Relaxed surfaces of Ni20N4Cs (P4/mmm)

Miller indices refer to the conventional cell with roughly a = 5.0 Å, c = 13.3 Å. A slab's termination, or an adsorbate's site, needn't be the most stable one. Unless it was free, the lattice is the bulk crystal's, which may come from another functional.

A (001) slab with H added as an adsorbate (2 Cs, 1 H, 8 N and 40 Ni atoms, net moment 15.5 μB), relaxed in RPBE with the first 37 atoms held:
51
Lattice="7.1109 0 0 0 7.1109 0 0 0 30.2635" pbc="T T F"
Cs 0 0 7.347
N 1.767 1.767 9.683
N 5.344 1.767 9.683
N 1.767 5.344 9.683
N 5.344 5.344 9.683
Ni 3.555 1.782 10.202
Ni 1.782 3.555 10.202
Ni 5.329 3.555 10.202
Ni 3.555 5.329 10.202
Ni 1.792 0 10.275
Ni 5.319 0 10.275
Ni 0 1.792 10.275
Ni 0 5.319 10.275
Ni 1.788 1.788 12.106
Ni 5.323 1.788 12.106
Ni 3.555 3.555 12.138
Ni 1.788 5.323 12.106
Ni 5.323 5.323 12.106
Ni 0 0 12.152
Ni 3.555 0 12.154
Ni 0 3.555 12.154
Ni 1.776 0 13.879
Ni 5.335 0 13.879
Ni 0 1.776 13.879
Ni 3.555 1.779 13.885
Ni 1.779 3.555 13.885
Ni 5.332 3.555 13.885
Ni 0 5.335 13.879
Ni 3.555 5.332 13.885
Ni 0 0 15.625
Ni 3.555 0 15.61
Ni 0 3.555 15.61
Ni 3.555 3.555 15.611
Ni 1.768 1.768 15.657
Ni 5.343 1.768 15.657
Ni 1.768 5.343 15.657
Ni 5.343 5.343 15.657
Ni 1.768 3.605 17.479
Ni 3.506 5.343 17.479
Ni 5.337 0.031 17.564
Ni 3.593 1.773 17.569
Ni 7.08 1.774 17.564
Ni 5.338 3.518 17.569
Ni 0.053 5.335 17.552
Ni 1.776 7.058 17.552
N 1.781 1.779 17.679
N 5.332 5.33 17.679
N 1.789 5.322 18.275
N 5.34 1.771 18.415
H 5.391 1.72 19.44
Cs 3.1 4.011 20.57

A (001) slab (2 Cs, 8 N and 40 Ni atoms, net moment 15.6 μB), relaxed in RPBE with the first 37 atoms held:
50
Lattice="7.1109 0 0 0 7.1109 0 0 0 30.2635" pbc="T T F"
Cs 0 0 7.347
N 1.767 1.767 9.683
N 5.344 1.767 9.683
N 1.767 5.344 9.683
N 5.344 5.344 9.683
Ni 3.555 1.782 10.202
Ni 1.782 3.555 10.202
Ni 5.329 3.555 10.202
Ni 3.555 5.329 10.202
Ni 1.792 0 10.275
Ni 5.319 0 10.275
Ni 0 1.792 10.275
Ni 0 5.319 10.275
Ni 1.788 1.788 12.106
Ni 5.323 1.788 12.106
Ni 3.555 3.555 12.138
Ni 1.788 5.323 12.106
Ni 5.323 5.323 12.106
Ni 0 0 12.152
Ni 3.555 0 12.154
Ni 0 3.555 12.154
Ni 1.776 0 13.879
Ni 5.335 0 13.879
Ni 0 1.776 13.879
Ni 3.555 1.779 13.885
Ni 1.779 3.555 13.885
Ni 5.332 3.555 13.885
Ni 0 5.335 13.879
Ni 3.555 5.332 13.885
Ni 0 0 15.625
Ni 3.555 0 15.61
Ni 0 3.555 15.61
Ni 3.555 3.555 15.611
Ni 1.768 1.768 15.657
Ni 5.343 1.768 15.657
Ni 1.768 5.343 15.657
Ni 5.343 5.343 15.657
Ni 3.562 1.763 17.486
Ni 5.348 3.549 17.486
Ni 1.763 3.561 17.486
Ni 3.55 5.348 17.486
Ni 5.338 0.006 17.562
Ni 7.105 1.773 17.562
Ni 0.006 5.338 17.562
Ni 1.773 7.105 17.562
N 1.789 1.788 18.049
N 5.323 5.322 18.049
N 5.321 1.79 18.108
N 1.79 5.321 18.108
Cs 3.559 3.552 20.417
